Relaxed structures: R-3m AgScO2(0001) on Fdd2 PtF4(100)

6 cells of AgScO2(0001) on 2 of PtF4(100), with [1-100] along [011]; the film is strained by +0.0% and −0.1% in the plane and +0.2% along its normal. The learned potential PET-MAD placed the film on the substrate, for up to three pairs of terminations. DFT then relaxed up to 6 Å on each side of the interface, with the rest of the substrate held and the rest of the film rigid, and the same atoms of each slab alone.

The interface (18 Ag, 64 F, 36 O, 16 Pt and 18 Sc atoms), relaxed in r2SCAN+rVV10:
152
Lattice="-2.7668 4.7977 0 -8.3004 -4.7977 0 0 0 51.2" pbc="T T F"
F -7.928 0.113 6.887
F -2.394 0.113 6.887
F -6.622 -2.268 7.166
F -3.856 2.53 7.166
F -8.26 -4.697 7.964
F -5.493 0.1 7.964
Pt -7.12 -0.838 8.264
Pt -1.586 -0.838 8.264
F -8.948 -1.779 8.647
F -3.415 -1.779 8.647
F -7.751 0.693 9.428
F -2.217 0.693 9.428
F -6.206 -1.847 9.726
F -3.439 2.95 9.726
Pt -4.361 -2.435 10.286
Pt -1.594 2.362 10.286
F -8.282 -3.148 10.954
F -5.516 1.649 10.954
F -9.651 -0.731 11.354
F -4.118 -0.731 11.354
F -6.978 -0.714 11.725
F -1.444 -0.714 11.725
F -5.527 -3.111 11.806
F -2.761 1.687 11.806
Pt -8.33 0 12.811
Pt -2.796 0 12.811
F -7.055 0.803 13.95
F -1.521 0.803 13.95
F -7.036 -3.985 13.952
F -8.419 -1.586 13.979
F -5.671 -1.596 13.982
F -2.886 -1.586 13.979
F -4.269 0.813 13.952
F -2.905 3.202 13.982
Pt -6.946 -2.399 15.12
Pt -4.18 2.399 15.12
F -8.419 -3.212 16.261
F -5.671 -3.202 16.259
F -9.822 -0.803 16.29
F -7.036 -0.813 16.288
F -4.288 -0.803 16.29
F -1.502 -0.813 16.288
F -5.652 1.586 16.261
F -2.904 1.596 16.259
Pt -5.563 0 17.429
Pt -0.029 0 17.429
F -7.055 -3.995 18.568
F -8.438 -1.596 18.599
F -5.652 -1.586 18.597
F -2.904 -1.596 18.599
F -7.036 0.813 18.57
F -4.288 0.803 18.568
F -1.502 0.813 18.57
F -2.886 3.212 18.597
Pt -4.18 -2.399 19.738
Pt -1.413 2.399 19.738
F -9.756 -0.762 20.805
F -5.66 1.625 20.842
F -8.42 -3.153 20.86
F -4.199 -0.788 20.862
F -5.545 -3.166 21.034
F -2.752 1.596 21.019
F -6.917 -0.79 21.481
F -4.18 3.889 21.634
Pt -8.479 -0.018 22.197
Pt -2.931 0.005 22.272
F -4.57 1.034 22.825
F -7.481 -4.127 22.88
F -9.003 -1.631 23.28
F -3.541 -1.533 23.435
F -7.368 0.63 23.799
F -1.831 0.758 23.853
Pt -8.376 -3.178 24.386
Pt -5.67 1.6 24.378
F -6.734 -2.32 24.965
F -4.122 2.553 25.017
F -5.107 0.024 25.33
F -10.606 0.134 25.506
F -9.275 -2.244 25.822
F -6.753 2.129 25.87
Ag -8.46 0.07 26.689
Ag -5.9 -1.439 26.851
Ag -3.035 3.053 26.89
O -10.275 -0.477 28.438
O -7.444 -2.02 28.462
O -4.801 -0.489 28.478
O -7.535 1.098 28.479
O -1.985 1.157 28.508
O -4.692 2.76 28.451
Sc -9.356 -2.079 29.423
Sc -3.796 -2.075 29.362
Sc -3.808 1.143 29.417
Sc -6.592 -3.647 29.478
Sc -1.088 -0.421 29.479
Sc -6.593 -0.442 29.591
O -8.418 -3.639 30.524
O -5.64 -2.081 30.536
O -8.465 -0.467 30.538
O -2.931 -0.479 30.514
O -5.657 1.175 30.523
O -2.895 2.751 30.53
Ag -8.433 -3.659 32.567
Ag -5.666 -2.06 32.567
Ag -8.433 -0.461 32.567
Ag -2.899 -0.461 32.567
Ag -5.666 1.138 32.567
Ag -2.899 2.737 32.567
O -8.433 -3.66 34.636
O -5.666 -2.061 34.636
O -8.433 -0.461 34.636
O -2.899 -0.462 34.636
O -5.666 1.138 34.636
O -2.899 2.737 34.636
Sc -7.511 -2.06 35.668
Sc -10.278 -0.461 35.668
Sc -4.744 -0.461 35.668
Sc -7.511 1.138 35.668
Sc -1.977 1.138 35.668
Sc -4.744 2.737 35.668
O -6.589 -3.659 36.7
O -9.356 -2.06 36.7
O -3.822 -2.06 36.7
O -6.589 -0.461 36.7
O -1.055 -0.461 36.7
O -3.822 1.139 36.7
Ag -6.588 -3.659 38.769
Ag -9.355 -2.06 38.769
Ag -3.821 -2.06 38.769
Ag -6.588 -0.461 38.769
Ag -1.054 -0.461 38.769
Ag -3.821 1.138 38.769
O -6.569 -3.692 40.823
O -3.802 -2.093 40.823
O -9.365 -2.043 40.833
O -1.036 -0.493 40.823
O -6.598 -0.443 40.833
O -3.831 1.156 40.833
Sc -8.438 -3.649 41.791
Sc -5.671 -2.049 41.791
Sc -2.904 -0.45 41.791
Sc -8.417 -0.486 41.91
Sc -5.65 1.113 41.91
Sc -2.883 2.712 41.91
O -7.499 -2.079 42.846
O -4.732 -0.48 42.846
O -1.966 1.119 42.846
O -10.283 -0.45 42.927
O -7.516 1.149 42.927
O -4.749 2.748 42.927
Ag -6.638 -3.565 44.322
Ag -3.871 -1.966 44.322
Ag -1.105 -0.366 44.322

The strained slab of R-3m AgScO2(0001) alone (18 Ag, 36 O and 18 Sc atoms), relaxed in r2SCAN+rVV10:
72
Lattice="-2.7668 4.7977 0 -8.3004 -4.7977 0 0 0 30.72" pbc="T T F"
Ag -8.407 -0.531 6.673
Ag -5.641 1.068 6.673
Ag -2.874 2.667 6.673
O -10.306 -0.441 8.073
O -7.539 1.158 8.073
O -4.772 2.757 8.073
O -7.565 -1.995 8.172
O -4.798 -0.395 8.172
O -2.031 1.204 8.172
Sc -6.642 -3.596 9.093
Sc -3.875 -1.997 9.093
Sc -1.108 -0.398 9.093
Sc -9.386 -2.037 9.252
Sc -6.619 -0.438 9.252
Sc -3.852 1.162 9.252
O -8.456 -3.649 10.183
O -5.689 -2.05 10.183
O -2.923 -0.451 10.183
O -8.495 -0.384 10.199
O -5.728 1.215 10.199
O -2.961 2.814 10.199
Ag -8.472 -3.623 12.259
Ag -5.705 -2.023 12.259
Ag -8.472 -0.424 12.259
Ag -2.939 -0.424 12.259
Ag -5.705 1.175 12.259
Ag -2.939 2.774 12.259
O -8.472 -3.623 14.328
O -5.705 -2.024 14.328
O -8.472 -0.425 14.328
O -2.939 -0.425 14.328
O -5.705 1.175 14.328
O -2.939 2.774 14.328
Sc -7.55 -2.023 15.36
Sc -10.317 -0.424 15.36
Sc -4.784 -0.424 15.36
Sc -7.55 1.175 15.36
Sc -2.017 1.175 15.36
Sc -4.784 2.774 15.36
O -6.628 -3.622 16.392
O -9.395 -2.023 16.392
O -3.862 -2.023 16.392
O -6.628 -0.424 16.392
O -1.095 -0.424 16.392
O -3.862 1.175 16.392
Ag -6.628 -3.623 18.461
Ag -9.395 -2.023 18.461
Ag -3.861 -2.023 18.461
Ag -6.628 -0.424 18.461
Ag -1.094 -0.424 18.461
Ag -3.861 1.175 18.461
O -6.609 -3.655 20.515
O -3.842 -2.056 20.515
O -9.405 -2.006 20.525
O -1.075 -0.457 20.515
O -6.638 -0.406 20.525
O -3.871 1.193 20.525
Sc -8.477 -3.612 21.483
Sc -5.71 -2.013 21.483
Sc -2.944 -0.413 21.483
Sc -8.456 -0.449 21.602
Sc -5.69 1.15 21.602
Sc -2.923 2.749 21.602
O -7.539 -2.042 22.538
O -4.772 -0.443 22.538
O -2.005 1.156 22.538
O -10.322 -0.414 22.619
O -7.555 1.186 22.619
O -4.789 2.785 22.619
Ag -6.678 -3.528 24.014
Ag -3.911 -1.929 24.014
Ag -1.144 -0.33 24.014
